Relaxed structures: amorphous Si69Ca18P13 oxide

A learned potential made each cell by melting and quenching, and DFT then relaxed it at 0 K.

A cell of the glass, with its volume free (Ca6O64P4Si24), relaxed in r2SCAN+rVV10:
98
Lattice="11.0523 0 0 0 11.0523 0 0 0 11.0523" pbc="T T T"
O 8.084 5.307 0.028
O 7.213 0.292 0.132
Si 2.445 8.685 0.175
O 5.607 4.514 0.316
Si 6.597 5.812 0.524
O 7.874 9.145 0.557
O 1.505 9.952 0.572
Si 8.924 4.129 0.705
O 10.715 0.73 0.854
Si 4.23 4.043 0.917
O 2.584 7.451 1.197
O 7.817 3.031 1.276
O 4.536 2.563 1.57
Si 7.443 10.594 1.598
O 1.157 5.323 1.874
O 9.712 4.581 2.021
O 3.784 5.107 2.076
Si 2.504 6.155 2.137
O 6.66 6.235 2.072
Si 10.099 0.533 2.326
O 10.285 7.179 2.341
O 8.949 10.445 2.369
O 7.01 1.015 2.535
Si 10.759 5.708 2.521
Ca 8.255 7.865 2.457
O 6.321 9.712 2.451
O 4.253 0.344 2.561
O 2.378 1.966 2.598
P 7.811 2.321 2.653
P 3.924 1.828 2.785
O 9.298 1.887 2.851
O 3.891 8.879 3.142
Si 4.959 10.079 3.289
O 0.281 0.39 3.355
O 2.573 6.627 3.671
Si 1.326 1.531 3.832
O 7.276 3.147 3.778
O 4.468 2.446 4.039
O 0.425 2.899 4.05
Ca 5.572 4.956 4.141
O 10.908 5.318 4.138
Si 3.534 7.773 4.302
O 8.514 7.927 4.824
O 5.246 10.373 4.827
O 4.882 7.13 4.88
O 2.255 1.151 5.015
P 0.288 4.124 4.986
O 2.494 8.555 5.309
Ca 6.211 1.272 5.547
O 10.951 7.643 5.672
O 1.518 4.37 5.769
O 10.102 3.82 5.878
P 9.43 7.635 5.979
Ca 6.349 8.63 6.011
O 5.312 3.817 6.255
Si 1.285 8.229 6.403
Ca 2.977 2.828 6.45
O 9.11 6.209 6.486
Ca 2.804 10.681 6.506
O 7.448 10.604 6.622
O 4.461 1.075 6.98
O 7.8 3.952 6.992
Si 9.223 4.663 6.982
O 10.024 0.069 7.097
O 9.143 8.603 7.131
O 1.044 9.553 7.177
O 2.018 7.124 7.365
O 1.493 1.27 7.55
Si 8.745 10.225 7.466
Si 6.26 3.846 7.556
O 6.33 7.373 7.726
Si 0.091 0.743 8.084
O 3.764 9.15 8.334
O 6.163 2.392 8.36
O 9.97 4.68 8.394
Si 4.745 1.591 8.467
O 10.231 2.055 8.562
Si 2.912 7.691 8.595
O 5.997 4.946 8.671
O 3.558 2.674 8.838
Si 5.69 6.531 8.886
O 4.041 6.616 8.959
O 8.571 10.175 9.088
Si 10.582 3.443 9.252
O 1.133 3.639 9.31
O 4.552 0.412 9.543
O 6.15 9.483 9.524
O 0.264 10.915 9.47
Si 4.6 9.849 9.596
O 1.933 8.019 9.84
Si 2.362 2.823 9.95
Si 7.498 9.985 10.259
O 6.15 6.868 10.435
O 1.928 1.453 10.706
O 9.95 3.47 10.732
Si 0.855 0.222 10.908
O 2.983 3.873 11.009
O 3.93 9.315 10.963

A cell of the glass, with its volume free (Ca7O65P4Si24), relaxed in r2SCAN+rVV10:
100
Lattice="11.2985 0 0 0 11.2985 0 0 0 11.2985" pbc="T T T"
O 5.36 4.224 0.041
Si 6.552 3.151 0.089
O 7.974 3.968 0.132
Si 9.341 0.171 0.723
O 5.696 6.817 0.717
Ca 1.787 0.422 0.941
O 1.547 4.341 0.909
Si 0.22 3.311 0.998
Si 9.001 4.889 0.959
O 6.455 2.29 1.455
Si 10.709 8.912 1.47
O 9.665 10.135 1.532
O 10.301 4.209 1.584
O 8.986 1.45 1.671
O 0.589 2.069 1.853
O 0.846 9.492 1.926
O 3.266 1.806 1.99
Si 5.945 7.74 1.998
O 7.54 8.118 2.02
O 5.287 9.243 1.959
O 8.302 5.658 2.182
Si 7.496 1.447 2.339
O 10.131 7.695 2.379
O 7.21 11.144 2.395
Si 8.636 7.161 2.703
Si 5.893 10.379 2.928
O 2.478 10.929 3.168
O 4.952 0.285 3.301
Si 3.477 0.946 3.316
Ca 2.649 3.668 3.342
O 5.531 7.038 3.367
Si 1.384 9.767 3.498
O 7.484 2.12 3.814
O 1.808 8.436 4.176
O 0.131 10.586 4.172
O 8.452 7.107 4.277
O 3.828 5.327 4.352
O 6.291 9.707 4.399
O 3.317 1.866 4.612
Si 4.926 6.425 4.77
O 9.297 0.653 4.915
O 1.082 4.35 4.954
Si 7.938 1.433 5.192
Ca 2.062 6.651 5.345
Si 10.295 10.72 5.28
O 8.689 4.817 5.486
Si 7.915 6.278 5.515
O 9.425 9.376 5.452
O 6.349 5.962 5.565
P 5.958 10.417 5.742
O 6.765 0.469 5.769
O 4.243 7.429 5.819
O 4.542 10.714 5.993
Si 0.631 3.549 6.227
O 1.206 2.02 6.411
O 8.009 2.578 6.359
O 10.314 3.301 6.495
P 8.882 3.834 6.672
O 11.203 7.931 6.694
O 10.942 11.151 6.713
Ca 3.813 1.518 6.764
O 8.511 7.144 6.769
Si 9.675 8.379 6.754
O 6.617 9.496 6.787
Si 0.745 0.792 7.376
O 3.453 3.743 7.487
O 1.015 4.382 7.602
O 2.091 11.228 7.635
O 9.062 9.357 7.946
O 8.524 4.44 7.968
O 2.652 6.171 7.962
Ca 4.781 7.723 7.993
P 2.474 4.657 8.13
Si 7.483 9.643 8.236
Ca 1.12 7.911 8.487
O 3.085 9.169 8.623
O 7.282 11.227 8.593
O 4.245 0.187 8.745
O 0.277 1.433 8.76
P 2.994 10.685 8.916
O 10.246 7.116 9.03
Ca 7.933 6.437 9.073
O 6.831 8.477 9.077
O 9.071 1.767 9.379
O 5.557 6.087 9.47
O 2.339 4.295 9.652
Si 7.701 0.955 9.757
Si 10.577 1.722 9.961
O 6.608 2.099 10.139
O 2.181 10.916 10.165
Si 10.644 6.912 10.529
O 0.873 6.298 10.582
O 11.076 3.057 10.72
Si 5.034 5.789 10.938
O 8.069 0 11.025
Si 2.048 5.24 10.958
O 10.645 0.514 11.08
O 3.425 6.006 11.237
O 9.444 6.032 11.177
O 10.83 8.352 11.261

A cell of the glass, with its volume free (Ca6O67P6Si23), relaxed in r2SCAN+rVV10:
102
Lattice="11.2861 0 0 0 11.2861 0 0 0 11.2861" pbc="T T T"
O 6.11 0.732 0.209
Si 4.407 4.325 0.183
O 0.211 7.15 0.17
Si 11.037 3.857 0.317
O 2.829 4.391 0.432
O 4.781 2.766 0.525
Si 7.974 4.206 0.605
O 9.51 3.964 0.726
O 7.954 9.943 0.666
O 3.625 10.269 0.662
P 5.945 1.908 1.141
O 5.135 5.398 1.141
O 10.452 9.171 1.119
Ca 5.743 9.646 1.072
O 7.152 2.902 1.153
P 0.197 8.043 1.434
O 1.611 8.669 1.411
O 0.57 4.38 1.612
O 7.682 5.46 1.579
Si 9.072 9.801 1.749
Si 2.094 3.942 1.808
Si 2.586 9.944 1.809
O 2.17 2.365 2.073
O 1.54 11.104 2.235
Si 6.249 5.812 2.262
O 6.254 7.479 2.345
O 9.591 11.227 2.379
O 5.664 1.535 2.555
O 11.137 7.372 2.7
Si 1.517 1.227 3.018
O 2.845 4.72 3.032
O 8.496 8.894 3.005
O 3.443 9.478 3.136
O 11.195 1.592 3.248
P 9.779 1.02 3.459
O 8.723 2.049 3.487
Si 7.023 8.358 3.534
O 6.077 5.03 3.623
O 5.995 9.636 3.642
Ca 6.637 2.829 4.177
Si 4.49 9.89 4.299
O 2.269 1.192 4.4
P 3.136 4.402 4.539
O 3.902 3.058 4.581
Ca 9.687 7.191 4.656
O 4.425 0.109 4.781
O 9.801 0.209 4.818
O 7.305 7.489 4.803
O 10.71 5.343 4.92
O 3.831 5.55 5.147
O 1.771 4.13 5.191
Si 3.679 1.493 5.338
O 4.283 8.883 5.568
Ca 5.882 6.082 5.713
O 7.367 4.233 5.904
Si 0.591 5.064 5.896
O 7.605 0.919 6.137
O 5.26 1.916 6.12
Si 9.218 0.833 6.23
O 9.838 2.321 6.346
O 1.31 6.416 6.542
O 2.853 1.416 6.735
O 9.367 7.458 6.802
Si 6.36 1.36 7.154
O 0.236 4.223 7.234
Si 4.03 8.957 7.178
P 7.551 4.056 7.371
O 0.995 10.905 7.503
O 9.637 11.204 7.482
Si 10.311 3.265 7.577
O 2.737 8.06 7.597
O 3.625 10.412 7.72
P 2.208 6.606 7.808
O 5.407 8.312 7.788
Si 2.437 0.339 7.855
O 7.02 2.731 7.916
O 8.984 4.234 7.885
O 6.679 5.193 8.02
O 3.273 5.629 8.013
Si 9.407 7.965 8.275
Si 10.932 10.626 8.341
O 6.106 0.392 8.364
O 10.575 9.082 8.555
O 10.714 2.362 8.795
O 7.946 8.633 8.78
O 1.224 6.782 9.023
Si 6.362 8.378 9.135
O 2.534 0.88 9.318
O 9.842 6.821 9.397
Si 6.292 5.358 9.629
O 10.915 0.013 9.815
O 6.242 6.929 9.879
Ca 4.375 0.063 10.011
O 4.898 4.626 9.965
Si 11.268 6.402 10.011
Ca 7.731 11.075 9.958
O 5.846 9.508 10.124
Si 10.414 1.536 10.168
O 0.026 4.827 10.33
O 7.472 4.588 10.404
O 8.881 1.53 10.514
O 0.075 2.31 11.266

A cell of the glass, with its volume free (Ca6O64P4Si24), relaxed in r2SCAN+rVV10:
98
Lattice="11.294 0 0 0 11.294 0 0 0 11.294" pbc="T T T"
O 8.47 1.879 0.051
Si 3.915 5.654 0.213
O 2.484 6.495 0.239
O 4.998 6.799 0.351
O 6.733 0.191 1.063
O 0.088 7.354 1.05
O 0.322 0.442 1.259
Si 7.898 1.239 1.43
O 10.273 3.685 1.365
O 3.753 4.532 1.384
Ca 6.137 8.217 1.609
O 2.553 1.783 1.763
O 9.168 0.601 2.144
O 7.298 2.384 2.393
O 1.219 4.384 2.356
O 8.326 8.279 2.465
Si 10.731 0.648 2.616
Si 11.144 3.616 2.723
Si 2.785 4.618 2.676
Ca 10.718 8.649 2.67
O 4.814 1.681 2.908
P 3.272 1.914 3.017
O 11.185 2.09 3.23
O 4.631 8.183 3.217
O 2.967 6.036 3.379
O 7.284 5.973 3.406
Si 6.157 2.392 3.509
O 10.913 10.759 3.63
O 3.158 3.349 3.672
Si 8.198 7.301 3.692
O 5.842 3.891 3.939
O 10.414 4.395 3.923
O 2.8 0.946 4.143
O 9.738 6.895 4.116
Si 3.969 7.095 4.121
Si 6.328 5.291 4.546
O 0.574 8.54 4.665
O 6.595 1.524 4.801
Si 10.586 5.703 4.808
O 5.044 6.166 4.933
O 7.388 7.93 4.959
O 0.824 6.027 5.182
O 3.02 7.672 5.366
Si 1.4 7.53 5.539
Si 2.981 0.636 5.743
Ca 11.073 10.296 5.797
O 7.154 5.069 5.916
O 4.574 0.259 6.024
Si 5.907 1.203 6.22
O 9.839 5.406 6.211
O 2.101 10.731 6.238
P 7.571 8.583 6.38
O 8.857 9.34 6.356
O 2.703 2.105 6.515
O 6.264 9.218 6.744
O 5.315 2.559 6.91
Ca 3.987 9.196 7.062
O 7.034 0.598 7.161
O 1.179 7.776 7.154
O 7.709 7.291 7.318
Si 7.223 5.737 7.385
Si 3.845 2.796 7.531
O 10.905 0.416 7.693
O 3.566 4.378 7.666
P 9.981 5.187 7.725
O 10.886 4.056 8.04
O 8.503 4.999 8.142
Ca 0.824 2.176 8.196
O 5.912 5.458 8.224
O 10.427 6.537 8.329
O 3.887 7.111 8.429
Si 0.221 7.77 8.452
O 10.778 9.19 8.493
Si 4.319 5.574 8.58
Si 7.59 0.568 8.664
O 8.675 10.704 8.817
Si 10.287 10.714 8.788
O 3.534 1.903 8.863
O 8.265 2.068 8.941
O 3.597 10.395 9.018
O 6.435 0.306 9.723
Si 3.395 0.508 9.768
O 1.015 7.505 9.817
O 4.013 4.946 10.053
O 1.833 0.644 10.234
P 8.052 2.925 10.25
O 9.271 3.911 10.306
Ca 3.775 8.377 10.343
O 10.696 11.167 10.286
O 6.744 3.535 10.404
O 0.136 2.437 10.623
O 0.296 5.118 10.795
Si 0.449 0.848 11.025
O 4.34 0.615 11.083
Si 10.69 3.829 11.11
Si 5.748 11.084 11.107
Si 0.886 6.61 11.223
O 5.491 9.524 11.215

A cell of the glass, with its volume free (Ca6O64P4Si24), relaxed in r2SCAN+rVV10:
98
Lattice="11.295 0 0 0 11.295 0 0 0 11.295" pbc="T T T"
O 3.168 0.779 0.143
P 2.732 10.549 0.109
O 2.905 6.006 0.213
O 5.719 7.731 0.261
O 1.169 10.542 0.349
O 2.427 3.313 0.485
Si 0.047 9.315 0.456
O 9.549 4.823 0.678
Si 7.194 8.145 0.686
Si 3.252 2.086 1.13
O 6.816 4.398 1.146
O 0.748 8.08 1.206
O 10.054 9.876 1.2
O 4.743 2.696 1.334
O 3.361 9.802 1.267
Si 8.132 5.284 1.442
O 7.922 6.86 1.379
O 7.406 9.456 1.57
Ca 4.014 7.329 1.669
O 8.487 0.568 1.979
Si 8.713 10.318 2.036
Si 5.521 3.944 2.093
Si 10.306 4.708 2.14
O 0.197 5.735 2.406
O 2.598 1.484 2.505
O 4.657 5.205 2.503
O 10.803 3.232 2.613
Si 0.8 7.256 2.599
O 8.827 4.884 2.916
Ca 8.418 2.264 3.157
O 2.278 7.153 3.155
O 6.297 3.138 3.325
Ca 3.416 10.3 3.396
O 8.992 9.715 3.539
O 11.076 8.007 3.596
O 4.9 8.751 3.751
O 4.53 0.922 4.02
Si 2.957 1.898 4.081
Si 11.277 2.842 4.139
Ca 3.035 5.24 4.194
O 10.486 1.416 4.299
O 1.563 2.898 4.321
O 3.986 3.144 4.294
Si 5.522 2.182 4.442
Si 10.134 9.006 4.401
O 6.961 1.141 4.626
O 11.107 10.21 4.99
O 10.523 3.882 5.122
O 2.439 0.7 5.162
Si 5.239 8.94 5.288
Si 10.421 0.292 5.49
O 9.444 8.198 5.613
O 6.519 9.922 5.629
Si 7.298 0.042 5.786
O 3.9 9.853 5.91
O 8.903 11.243 5.885
O 5.589 2.664 6.02
O 3.071 6.052 6.179
O 5.252 7.593 6.176
O 10.997 6.177 6.325
O 7.51 5.344 6.445
Si 3.168 11.219 6.402
Si 10.726 4.601 6.57
O 11.193 0.995 6.71
Si 10.102 7.424 6.862
Si 4.21 6.653 7.061
O 6.839 0.689 7.238
O 0.737 3.894 7.18
O 4.262 0.734 7.298
Si 5.588 1.69 7.275
O 1.996 10.89 7.454
O 9.507 4.386 7.621
O 4.997 5.128 7.714
P 8.232 5.399 7.723
O 10.974 8.517 7.691
O 3.177 3.383 7.843
O 9.016 6.803 7.887
Si 0.767 0.514 7.99
Si 1.605 3.391 8.401
O 5.463 2.749 8.542
P 4.466 3.934 8.475
O 4.065 7.377 8.474
O 6.71 8.281 8.53
Ca 4.715 9.519 8.71
O 8.862 9.678 8.717
O 1.277 1.849 8.755
Si 10.473 9.44 8.916
O 11.132 10.914 8.921
O 7.544 5.185 9.04
P 7.518 9.229 9.391
O 1.603 4.402 9.644
Ca 5.8 6.452 9.691
O 6.65 10.383 9.784
O 4.196 4.331 9.945
O 3.061 10.035 10.055
O 10.918 8.772 10.297
O 8.071 8.386 10.601
Si 2.705 4.628 10.837

A cell of the glass, with its volume free (Ca6O64P4Si24), relaxed in r2SCAN+rVV10:
98
Lattice="10.9961 0 0 0 10.9961 0 0 0 10.9961" pbc="T T T"
O 4.296 7.434 0.194
Si 5.446 8.577 0.163
O 1.851 6.336 0.561
O 2.334 9.071 0.589
O 9.308 10.018 0.579
O 1.254 2.977 0.859
Ca 10.43 5.151 0.85
O 4.876 9.945 0.87
O 4.134 2.587 1.209
O 9.01 6.793 1.171
O 6.638 8.135 1.177
Si 7.936 2.518 1.384
Si 3.366 9.909 1.487
O 6.755 5.542 1.645
Si 7.605 6.96 1.806
O 2.937 0.417 1.894
O 9.125 3.414 1.894
O 8.073 0.943 1.95
Ca 2.542 4.805 2.017
Si 9.195 10.728 2.009
O 6.59 3.114 2.237
Si 3.709 1.715 2.499
O 10.576 0.373 2.573
P 6.123 4.582 2.726
O 4.656 4.761 2.727
O 0.549 5.32 2.87
O 3.708 9.096 2.878
O 8.81 9.528 3.04
O 2.775 2.79 3.308
O 7.531 7.424 3.401
O 1.214 9.503 3.414
Ca 6.097 9.54 3.365
O 4.786 1.166 3.668
Si 0.468 10.866 3.831
O 10.074 7.216 4.029
Si 8.833 8.213 4.038
Si 2.572 8.873 4.04
O 6.762 4.771 4.081
Si 10.864 5.803 4.206
Ca 8.185 3.004 4.284
O 1.493 0.967 4.37
O 2.437 7.325 4.362
Si 2.202 2.34 4.78
O 9.902 4.539 4.767
O 7.129 10.854 4.879
O 10.55 10.581 5.132
O 5.332 8.508 5.236
O 3.01 9.747 5.314
Si 4.849 1.348 5.351
O 1.225 3.379 5.458
O 8.496 8.697 5.529
O 9.997 2.112 5.597
O 0.766 5.913 5.557
O 3.473 2.115 5.73
O 6.065 2.353 5.806
Si 10.675 3.608 5.874
Si 2.153 6.69 5.887
Si 4.432 9.489 6.126
Si 7.766 10.066 6.111
Ca 5.578 6.282 6.208
O 4.916 0.04 6.257
Si 10.194 0.645 6.307
O 3.438 5.931 6.356
O 8.026 3.591 6.5
O 8.834 0.053 6.911
O 1.67 7.914 6.887
P 6.707 3.149 7.027
O 6.877 9.491 7.349
O 0.37 0.857 7.405
O 10.54 4.112 7.37
O 5.839 4.27 7.509
O 4.047 8.838 7.559
Si 2.512 8.628 8.068
O 6.886 2.133 8.215
O 6.754 6.924 8.175
O 1.992 10.117 8.468
Si 7.03 8.442 8.58
Si 0.792 0.118 8.79
O 9.424 2.262 8.919
Si 10.087 3.762 8.869
O 8.491 8.651 9.329
Si 7.955 1.743 9.394
O 2.436 7.687 9.355
O 10.546 10.29 9.354
Ca 6.895 5.128 9.54
O 0.601 3.626 9.575
O 8.016 0.179 9.663
O 9.206 4.782 9.692
O 5.957 8.925 9.709
O 1.234 1.236 9.933
O 2.956 3.043 10.017
Si 9.091 10 9.971
O 4.909 1.413 10.104
P 1.494 2.695 10.417
O 5.183 3.989 10.475
P 4.454 2.697 10.629
O 7.599 2.514 10.79
Si 2.65 7.545 10.944
